Relaxed point defects in SiS2 (P42/nmc)

Each is one defect in a periodic cell, named by the atoms that it adds and removes. Nearby atoms may have rearranged, and its site needn't be the most stable one. Unless it was free, the lattice is the bulk crystal's, which may come from another functional.

One S vacancy (S31Si16, charge -2), loosely relaxed in r2SCAN+rVV10:
47
Lattice="6.7236 6.7236 0 -6.7236 6.7236 0 0 0 11.0766" pbc="T T T"
Si -0.026 2.573 0.311
Si 0.005 6.773 0.277
S 0.007 12.079 1.12
S -3.388 4.877 1.293
S 3.405 4.882 1.299
S -3.554 8.213 1.299
S 3.552 8.219 1.288
S 0 8.684 1.394
S 0.018 5.385 1.704
S -1.668 3.425 4.174
S 1.678 3.417 4.168
S -5.044 6.789 4.204
S -1.673 6.833 4.189
S 1.679 6.831 4.186
S 5.047 6.804 4.205
S -1.669 10.174 4.21
S 1.688 10.162 4.216
Si -1.687 1.767 5.541
Si 1.683 1.761 5.534
Si -5.032 5.115 5.549
Si -1.669 5.127 5.492
Si 1.672 5.124 5.484
Si 5.038 5.126 5.543
Si -1.685 8.486 5.548
Si 1.686 8.476 5.555
S 0.005 5.112 6.838
S 3.332 5.119 6.847
S 0 1.764 6.874
S -3.329 5.121 6.86
S -3.37 8.495 6.882
S -0.004 8.476 6.891
S 3.366 8.491 6.893
S 0 11.839 6.883
S -4.889 6.545 9.496
S 4.9 6.534 9.493
S -1.705 9.971 9.737
S 1.69 9.981 9.732
S -1.588 3.191 9.814
S 1.57 3.208 9.845
S -1.591 6.651 9.853
S 1.603 6.662 9.85
Si 0.002 0.223 10.677
Si -3.374 6.552 11
Si 3.381 6.551 10.999
Si -3.437 9.93 11.043
Si 3.426 9.931 11.027
Si -0.006 10.247 11.054

One S vacancy (S31Si16, charge -1, atomic moments summing to 0.5 μB), relaxed in r2SCAN+rVV10:
47
Lattice="6.7236 6.7236 0 -6.7236 6.7236 0 0 0 11.0766" pbc="T T T"
Si 0.003 10.179 0.038
Si 0.008 6.706 0.113
Si -0.001 3.045 0.186
S -3.379 4.974 1.319
S 3.388 4.978 1.32
S -3.544 8.318 1.325
S 3.559 8.32 1.315
S 0.004 11.95 1.258
S 0.004 5.073 1.413
S 0.003 8.498 1.379
S -1.678 3.384 4.184
S 1.676 3.381 4.174
S -5.05 6.759 4.193
S -1.682 6.76 4.178
S 1.683 6.758 4.18
S 5.045 6.762 4.197
S -1.678 10.122 4.185
S 1.683 10.118 4.189
Si -1.688 1.717 5.539
Si 1.674 1.716 5.533
Si -5.044 5.074 5.527
Si -1.679 5.076 5.511
Si 1.677 5.071 5.508
Si 5.039 5.076 5.527
Si -1.686 8.438 5.521
Si 1.677 8.434 5.524
S -0.006 1.715 6.877
S -3.354 5.075 6.858
S 0.001 5.075 6.852
S 3.351 5.073 6.857
S -3.363 8.439 6.866
S -0.006 8.434 6.863
S 3.349 8.438 6.873
S -0.003 11.793 6.868
S -4.983 6.635 9.614
S 4.999 6.632 9.611
S -1.626 3.328 9.778
S 1.634 3.326 9.786
S -1.65 6.709 9.8
S 1.663 6.707 9.793
S -1.682 10.026 9.769
S 1.685 10.03 9.764
Si 0.007 0.243 10.942
Si -3.398 6.647 11.034
Si 3.409 6.645 11.027
Si -3.403 10.02 11.067
Si 3.408 10.021 11.058

One Si vacancy (S32Si15, charge -4), relaxed in r2SCAN+rVV10:
47
Lattice="6.7236 6.7236 0 -6.7236 6.7236 0 0 0 11.0766" pbc="T T T"
Si 0.013 3.275 0.221
Si 0.012 10.17 0.219
S 3.37 5.091 1.242
S 3.371 8.351 1.242
S -3.352 5.083 1.255
S 0.001 5.121 1.345
S 0.002 8.325 1.345
S -3.352 8.358 1.254
S 0.005 1.84 1.601
S 0.005 11.607 1.598
S -1.662 3.37 4.196
S 1.681 3.361 4.197
S -5.044 6.724 4.199
S -1.683 6.724 4.221
S 1.68 6.723 4.207
S 5.055 6.723 4.18
S -1.662 10.077 4.196
S 1.682 10.087 4.197
Si 1.676 1.681 5.541
Si 1.689 5.031 5.538
Si 5.041 5.045 5.527
Si 1.688 8.415 5.538
Si 5.041 8.403 5.526
Si 1.676 11.767 5.541
Si -1.697 5.032 5.551
Si -1.697 8.415 5.551
S -0.009 1.671 6.878
S 0 5.04 6.879
S -3.372 5.051 6.894
S 3.362 5.053 6.877
S -3.373 8.397 6.893
S 0 8.407 6.879
S 3.362 8.394 6.876
S -0.009 11.777 6.878
S -4.972 6.722 9.538
S 4.897 6.721 9.482
S -1.655 6.721 9.697
S 1.601 6.722 9.688
S -1.609 3.351 9.82
S 1.648 3.362 9.82
S -1.61 10.091 9.819
S 1.648 10.081 9.819
Si 3.441 6.721 10.844
Si -3.485 6.721 10.866
Si -0.02 6.723 11.044
Si -3.346 3.359 11.071
Si -3.347 10.082 11.071

One interstitial S atom (S33Si16, charge -2), loosely relaxed in r2SCAN+rVV10:
49
Lattice="6.7236 6.7236 0 -6.7236 6.7236 0 0 0 11.0766" pbc="T T T"
Si -6.514 6.728 0.304
Si -3.576 6.728 0.322
S 0.07 5.094 1.12
S 3.313 5.097 1.115
S 0.065 8.356 1.118
S 3.307 8.359 1.114
S -0.195 1.992 1.209
S -3.153 4.742 1.225
S -3.158 8.715 1.223
S -0.186 11.461 1.206
S -5.061 6.73 1.981
S 1.673 6.714 4.212
S 1.68 3.288 4.335
S -1.681 3.36 4.283
S -1.744 6.717 4.291
S 5.096 6.717 4.268
S -1.68 10.074 4.283
S 1.68 10.139 4.338
S -5.041 6.712 4.614
Si -1.666 1.675 5.617
Si -1.706 5.031 5.633
Si 1.675 5.036 5.572
Si -1.707 8.402 5.633
Si 1.675 8.392 5.574
Si -1.666 11.759 5.616
Si 1.679 1.701 5.814
Si 1.678 11.726 5.818
S 0.006 5.062 6.922
S 3.349 5.068 6.913
S 0.004 8.368 6.923
S 3.349 8.364 6.914
S -0.071 1.709 7.05
S -3.306 4.989 7.066
S -3.307 8.442 7.066
S -0.073 11.722 7.051
S -1.684 3.377 9.435
S -1.685 10.075 9.433
S 1.682 3.361 9.544
S 1.684 6.727 9.51
S 1.682 10.091 9.544
S -5.034 6.726 9.822
S -1.836 6.726 9.797
S 5.204 6.727 9.785
Si 3.414 3.444 10.841
Si -0.054 3.452 10.837
Si -0.056 9.998 10.835
Si 3.413 10.014 10.843
Si -0.027 6.725 10.857
Si 3.394 6.728 10.851

One interstitial S atom (S33Si16, charge -1, atomic moments summing to 0.7 μB), relaxed in r2SCAN+rVV10:
49
Lattice="6.7236 6.7236 0 -6.7236 6.7236 0 0 0 11.0766" pbc="T T T"
Si -6.581 6.726 0.161
Si -3.508 6.726 0.167
S -0.205 1.932 1.222
S -3.16 4.798 1.227
S 0.052 5.093 1.164
S 3.314 5.093 1.162
S 0.051 8.359 1.164
S 3.313 8.358 1.161
S -3.157 8.655 1.226
S -0.201 11.521 1.223
S -5.052 6.731 1.792
S 1.679 6.716 4.225
S 1.682 3.302 4.331
S -1.68 3.358 4.284
S -1.727 6.718 4.284
S 5.087 6.717 4.276
S -1.679 10.077 4.284
S 1.681 10.128 4.333
S -5.038 6.713 4.587
Si -1.669 1.676 5.622
Si -1.699 5.033 5.629
Si 1.677 5.042 5.584
Si -1.699 8.401 5.629
Si 1.677 8.389 5.586
Si -1.669 11.758 5.623
Si 1.679 1.712 5.795
Si 1.679 11.718 5.798
S 0.005 5.059 6.931
S 3.35 5.062 6.928
S 0.004 8.373 6.932
S 3.351 8.371 6.929
S -0.058 1.706 7.045
S -0.059 11.727 7.046
S -3.311 4.999 7.053
S -3.312 8.433 7.052
S -1.681 3.368 9.496
S 1.68 6.725 9.542
S -1.681 10.083 9.496
S 1.682 3.359 9.587
S 1.682 10.092 9.586
S -5.041 6.726 9.727
S -1.791 6.726 9.75
S 5.152 6.725 9.743
Si 3.403 3.45 10.881
Si -0.041 3.453 10.88
Si -0.014 6.726 10.891
Si 3.375 6.726 10.887
Si -0.041 9.999 10.88
Si 3.403 10.003 10.881

One interstitial Si atom (S32Si17, charge +4), loosely relaxed in r2SCAN+rVV10:
49
Lattice="6.7236 6.7236 0 -6.7236 6.7236 0 0 0 11.0766" pbc="T T T"
Si -3.362 6.722 0.031
Si -0.012 6.723 0.044
Si 3.335 6.723 0.031
Si -3.341 3.359 0.116
Si -3.34 10.085 0.117
S -0.025 1.553 1.395
S -3.37 5.059 1.401
S -0.003 5.08 1.449
S 3.357 5.059 1.402
S -3.371 8.386 1.401
S -0.003 8.366 1.449
S 3.357 8.386 1.402
S -0.024 11.892 1.394
Si -6.716 6.721 2.889
S -1.685 3.387 4.122
S 1.683 3.389 4.122
S -4.915 6.721 4.091
S -1.692 6.721 4.134
S 1.696 6.721 4.142
S 4.926 6.722 4.099
S -1.685 10.054 4.122
S 1.683 10.052 4.12
Si -1.699 1.824 5.534
Si 1.688 1.822 5.53
Si -1.664 5.061 5.489
Si 1.656 5.06 5.493
Si -1.66 8.381 5.489
Si 1.655 8.382 5.493
Si -1.696 11.618 5.533
Si 1.688 11.618 5.529
S -0.004 1.635 6.807
S -0.006 5.031 6.845
S -3.373 5.061 6.82
S 3.364 5.058 6.828
S -3.371 8.382 6.818
S -0.005 8.41 6.847
S 3.362 8.384 6.83
S -0.003 11.806 6.807
S -5.027 6.723 9.714
S 4.991 6.722 9.707
S -1.643 3.312 9.828
S 1.702 3.318 9.817
S -1.683 6.722 9.775
S 1.653 6.722 9.774
S -1.643 10.133 9.826
S 1.701 10.127 9.816
Si 6.704 6.722 10.944
Si 0.03 3.621 11.044
Si 0.03 9.822 11.042

One interstitial Si atom (S32Si17, charge +2), loosely relaxed in r2SCAN+rVV10:
49
Lattice="6.7236 6.7236 0 -6.7236 6.7236 0 0 0 11.0766" pbc="T T T"
Si 3.282 3.486 0.003
Si -0.043 10.193 0.036
S -0.092 2.065 1.108
S -0.051 5.251 1.211
S -3.394 5.153 1.298
S 3.299 5.164 1.324
S -3.45 8.503 1.326
S 3.335 8.519 1.297
S -0.049 8.578 1.39
S -0.045 12.174 1.372
Si 0.105 0.257 3.043
S -1.647 3.186 4.206
S 1.727 3.156 4.189
S -1.637 6.536 4.201
S 1.736 6.521 4.191
S -1.631 9.89 4.217
S 1.722 9.869 4.235
S -4.863 6.44 4.322
S 4.989 6.485 4.288
Si 1.719 4.85 5.537
Si -1.629 4.869 5.557
Si -1.622 8.197 5.55
Si 1.703 8.174 5.553
Si -4.974 8.294 5.606
Si 5.061 8.307 5.604
Si -1.643 11.449 5.648
Si 1.745 11.416 5.682
S 0.041 1.477 6.888
S 3.383 4.845 6.913
S 0.051 4.861 6.883
S -3.305 8.205 6.906
S 0.036 8.212 6.902
S 3.385 8.194 6.902
S -3.288 4.845 6.951
S 0.037 11.593 6.957
S -1.792 3.567 9.571
S 1.715 3.554 9.611
S -5.077 6.878 9.672
S -1.735 6.936 9.698
S 1.635 6.919 9.695
S 4.972 6.859 9.666
S -1.698 10.274 9.801
S 1.597 10.27 9.774
Si -0.054 3.697 10.816
Si -0.057 0.326 10.939
Si -3.378 3.485 11.036
Si 3.303 6.846 11.041
Si -3.407 6.852 11.04
Si -0.05 6.951 11.029

One interstitial Si atom (S32Si17, charge +3, atomic moments summing to 0.6 μB), relaxed in r2SCAN+rVV10:
49
Lattice="6.7236 6.7236 0 -6.7236 6.7236 0 0 0 11.0766" pbc="T T T"
Si -3.361 3.361 0.036
Si -3.348 6.722 0.007
Si 3.344 6.722 0.007
Si -3.36 10.084 0.036
S -0.005 1.628 1.393
S -3.362 5.046 1.356
S 3.358 5.046 1.355
S -0.003 5.08 1.361
S -3.362 8.398 1.357
S -0.003 8.364 1.362
S 3.358 8.399 1.356
S -0.005 11.817 1.393
Si -6.719 6.721 2.893
S -1.681 3.381 4.161
S 1.686 3.38 4.161
S -4.924 6.721 4.182
S -1.693 6.721 4.166
S 1.692 6.721 4.163
S 4.928 6.721 4.177
S -1.68 10.06 4.16
S 1.686 10.062 4.16
Si -1.664 5.06 5.52
Si 1.661 5.06 5.517
Si -1.663 8.382 5.52
Si 1.66 8.382 5.517
Si -1.695 1.813 5.574
Si 1.694 1.813 5.577
Si -1.694 11.628 5.574
Si 1.694 11.628 5.577
S -0.002 1.644 6.856
S -0.001 5.034 6.87
S -3.359 5.053 6.868
S 3.358 5.056 6.863
S -3.359 8.388 6.867
S -0.001 8.407 6.871
S 3.357 8.386 6.863
S -0.002 11.798 6.857
S -1.686 3.347 9.743
S 1.687 3.341 9.747
S -5.039 6.722 9.732
S -1.688 6.722 9.727
S 1.684 6.722 9.727
S 5.035 6.723 9.731
S -1.685 10.099 9.743
S 1.687 10.104 9.747
Si -0.002 3.536 11.015
Si 6.721 6.723 11.01
Si -0.002 9.908 11.015
Si -0.002 6.722 11.06

One interstitial Si atom (S32Si17, charge +1, atomic moments summing to 0.4 μB), relaxed in r2SCAN+rVV10:
49
Lattice="6.7236 6.7236 0 -6.7236 6.7236 0 0 0 11.0766" pbc="T T T"
S -0.086 2.069 1.143
S -0.026 5.258 1.198
S -3.37 5.122 1.282
S 3.33 5.129 1.292
S -3.433 8.495 1.302
S 3.336 8.502 1.279
S -0.042 8.582 1.318
S -0.007 12.203 1.481
Si 0.087 0.469 3.168
S -1.658 3.21 4.213
S 1.716 3.197 4.201
S -1.65 6.545 4.221
S 1.716 6.537 4.206
S -1.641 9.883 4.228
S 1.706 9.869 4.24
S -4.87 6.442 4.329
S 4.963 6.486 4.294
Si -1.647 4.875 5.571
Si 1.718 4.868 5.552
Si -1.648 8.201 5.573
Si 1.693 8.185 5.569
Si -5.019 8.279 5.564
Si 5.062 8.293 5.578
Si -1.661 11.458 5.641
Si 1.74 11.428 5.673
S 0.024 1.478 6.883
S 0.041 4.865 6.894
S 3.379 4.871 6.927
S -3.342 8.235 6.9
S 0.022 8.212 6.916
S 3.381 8.219 6.9
S 0.027 11.59 6.946
S -3.303 4.851 6.963
S -1.773 3.531 9.571
S 1.698 3.525 9.602
S 5.03 6.833 9.705
S -5.081 6.86 9.71
S -1.721 6.894 9.681
S 1.668 6.891 9.675
S -1.722 10.203 9.71
S 1.626 10.229 9.71
Si -0.048 3.684 10.831
Si -0.031 0.278 11.039
Si -3.392 3.467 11.003
Si 3.309 3.464 11.027
Si -3.388 6.828 11.035
Si 3.33 6.825 11.027
Si -0.028 6.955 11.004
Si -0.052 10.256 11.063

Si in place of one S atom (S31Si17, charge -2), loosely relaxed in r2SCAN+rVV10:
48
Lattice="6.7236 6.7236 0 -6.7236 6.7236 0 0 0 11.0766" pbc="T T T"
Si -0.012 0.108 0.214
Si -0.01 3.261 0.215
S -3.382 5.046 1.297
S 3.341 5.049 1.298
S -0.02 5.153 1.329
S -3.27 8.41 1.283
S 0.014 8.41 1.26
S 3.313 8.408 1.285
S -0.02 11.666 1.331
Si 0.051 1.685 1.83
S -1.642 3.391 4.109
S 5.082 6.7 4.11
S 1.698 3.399 4.185
S -5.026 6.693 4.188
S -1.673 6.742 4.221
S 1.688 6.717 4.209
S -1.673 10.073 4.22
S 1.688 10.096 4.209
Si -1.64 1.684 5.389
Si -1.717 5.042 5.539
Si 5.006 5.049 5.539
Si -5.029 8.409 5.485
Si -1.666 8.408 5.545
Si 1.707 8.407 5.531
Si 1.67 5.04 5.567
Si 1.67 11.773 5.566
S 0.001 1.684 6.791
S 3.438 8.407 6.798
S -3.385 5.049 6.915
S -0.032 5.04 6.885
S 3.339 5.042 6.915
S -3.369 8.407 6.858
S 0.032 8.407 6.881
S -0.031 11.775 6.884
S -1.693 6.728 9.686
S 1.68 6.729 9.684
S -1.693 10.09 9.686
S 1.68 10.09 9.684
S -1.655 3.385 9.768
S 1.637 3.379 9.769
S -5.088 6.715 9.77
S 5.067 6.709 9.766
Si -3.352 3.365 11.024
Si 3.338 3.367 11.029
Si -3.386 6.729 11.029
Si -0.007 6.727 11.024
Si 3.371 6.729 11.023
Si -0.007 10.093 11.025

Si in place of one S atom (S31Si17, charge -1, atomic moments summing to 0.4 μB), relaxed in r2SCAN+rVV10:
48
Lattice="6.7236 6.7236 0 -6.7236 6.7236 0 0 0 11.0766" pbc="T T T"
Si -0.004 0.045 0.097
Si -0.004 3.326 0.098
S -3.366 5.049 1.304
S 3.358 5.045 1.304
S -0.002 5.133 1.317
S -3.416 8.409 1.298
S -0.009 8.409 1.308
S 3.395 8.409 1.302
S -0.002 11.686 1.316
Si -0.041 1.685 1.708
S -1.663 3.388 4.18
S 1.695 3.384 4.198
S -5.029 6.708 4.197
S -1.673 6.732 4.204
S 1.69 6.727 4.199
S 5.061 6.705 4.181
S -1.673 10.084 4.205
S 1.69 10.088 4.2
Si -1.663 1.685 5.493
Si -5.039 5.041 5.548
Si -1.689 5.049 5.545
Si 5.035 5.042 5.546
Si 1.684 5.051 5.549
Si -5.034 8.408 5.515
Si -1.674 8.408 5.541
Si 1.694 8.407 5.534
S 0.006 1.684 6.848
S -3.366 5.046 6.894
S -0.003 5.046 6.882
S 3.358 5.046 6.895
S -3.362 8.407 6.87
S 0.013 8.407 6.879
S 3.391 8.408 6.852
S -0.003 11.769 6.883
S -1.671 3.399 9.73
S 1.663 3.402 9.725
S -5.059 6.692 9.724
S -1.686 6.745 9.706
S 1.681 6.747 9.708
S 5.052 6.694 9.73
S -1.685 10.073 9.706
S 1.681 10.071 9.708
Si -3.347 3.372 11.032
Si 3.339 3.372 11.028
Si -3.385 6.722 11.028
Si -0.004 6.744 11.05
Si 3.377 6.722 11.032
Si -0.004 10.075 11.05

One Si vacancy (S64Si31, charge -3, atomic moments summing to 0.7 μB), relaxed in r2SCAN+rVV10:
95
Lattice="-13.4472 0 0 0 -13.4472 0 -6.7236 -6.7236 11.0766" pbc="T T T"
Si -13.445 -10.211 0.198
Si -13.445 -3.238 0.19
S -10.072 -11.8 1.302
S -6.722 -11.756 1.346
S -3.369 -11.806 1.286
S -10.081 -8.405 1.311
S -6.717 -8.404 1.317
S -3.351 -8.406 1.311
S -13.434 -8.342 1.303
S -13.436 -5.102 1.298
S -10.082 -5.045 1.31
S -6.717 -5.044 1.316
S -3.351 -5.043 1.31
S -10.073 -1.652 1.303
S -6.722 -1.692 1.345
S -3.368 -1.645 1.285
S -13.446 -1.79 1.545
S -13.45 -11.655 1.555
S -15.12 -13.444 4.161
S -11.768 -13.444 4.16
S -8.399 -13.448 4.192
S -5.039 -13.448 4.191
S -15.114 -10.067 4.184
S -11.773 -10.067 4.182
S -8.402 -10.078 4.205
S -5.037 -10.078 4.204
S -15.121 -6.721 4.208
S -11.762 -6.721 4.209
S -8.399 -6.723 4.219
S -5.038 -6.723 4.217
S -15.114 -3.374 4.182
S -11.774 -3.374 4.18
S -8.402 -3.37 4.206
S -5.037 -3.369 4.205
Si -15.121 -15.127 5.496
Si -11.761 -15.128 5.495
Si -8.399 -15.13 5.531
Si -5.036 -15.13 5.53
Si -15.12 -11.763 5.496
Si -11.762 -11.763 5.495
Si -8.399 -11.766 5.53
Si -5.036 -11.766 5.529
Si -15.126 -8.407 5.542
Si -11.753 -8.408 5.542
Si -15.126 -5.035 5.541
Si -11.753 -5.034 5.541
Si -8.399 -8.403 5.562
Si -5.036 -8.403 5.56
Si -8.399 -5.045 5.564
Si -5.036 -5.044 5.562
S -13.441 -15.124 6.84
S -13.44 -11.769 6.84
S -16.796 -15.129 6.855
S -10.086 -15.13 6.856
S -6.717 -15.131 6.871
S -16.796 -11.768 6.853
S -10.085 -11.768 6.854
S -6.717 -11.768 6.87
S -16.801 -8.4 6.89
S -13.44 -8.406 6.879
S -10.08 -8.399 6.892
S -6.716 -8.404 6.896
S -16.8 -5.051 6.891
S -10.082 -5.052 6.893
S -13.44 -5.039 6.877
S -6.716 -5.05 6.899
S -18.44 -6.726 9.642
S -8.49 -6.724 9.588
S -15.127 -16.81 9.739
S -11.755 -16.809 9.737
S -18.467 -13.447 9.682
S -15.119 -13.447 9.727
S -11.762 -13.447 9.728
S -8.413 -13.448 9.686
S -15.128 -10.083 9.738
S -11.756 -10.085 9.735
S -11.816 -6.723 9.739
S -18.526 -16.853 9.787
S -8.353 -16.838 9.786
S -8.353 -10.058 9.781
S -18.525 -10.042 9.782
S -15.099 -6.723 9.751
Si -16.908 -6.724 10.946
Si -9.987 -6.723 10.915
Si -6.715 -13.448 11.042
Si -16.837 -16.852 11.072
Si -10.043 -16.852 11.069
Si -13.44 -16.828 11.061
Si -16.821 -13.449 11.055
Si -13.44 -13.448 11.062
Si -10.059 -13.449 11.058
Si -13.44 -10.067 11.061
Si -16.837 -10.045 11.072
Si -10.042 -10.045 11.067
Si -13.45 -6.723 11.064
